Relaxed crystal structures

TcSi2 (Fm-3m), relaxed in r2SCAN:
{"group": "Fm-3m", "cell": {"a": 5.693}, "sites": [["Tc", "4a", 0, 0, 0], ["Si", "8c", 0.25, 0.25, 0.25]]}

RuAs2 (Fm-3m), relaxed in r2SCAN:
{"group": "Fm-3m", "cell": {"a": 5.92}, "sites": [["Ru", "4a", 0, 0, 0], ["As", "8c", 0.25, 0.25, 0.25]]}
